Relaxed crystal structures

Fe4CoSi (P4/mmm), relaxed in r2SCAN:
{"group": "P4/mmm", "cell": {"a": 2.846, "c": 8.261}, "sites": [["Fe", "2g", 0, 0, 0.3391], ["Fe", "2h", 0.5, 0.5, 0.1703], ["Co", "1a", 0, 0, 0], ["Si", "1d", 0.5, 0.5, 0.5]]}

Zr5Co4Ni (C2/m), relaxed in r2SCAN:
{"group": "C2/m", "cell": {"a": 9.64, "b": 3.242, "c": 20.984, "beta": 90}, "sites": [["Zr", "4i", 0.1393, 0, 0.0488], ["Zr", "4i", 0.1391, 0, 0.2508], ["Zr", "4i", 0.1395, 0, 0.45], ["Zr", "4i", 0.1396, 0, 0.6503], ["Zr", "4i", 0.1413, 0, 0.85], ["Co", "4i", 0.414, 0, 0.0507], ["Co", "4i", 0.4141, 0, 0.2486], ["Co", "4i", 0.416, 0, 0.4498], ["Co", "4i", 0.4155, 0, 0.6506], ["Ni", "4i", 0.4191, 0, 0.8503]]}
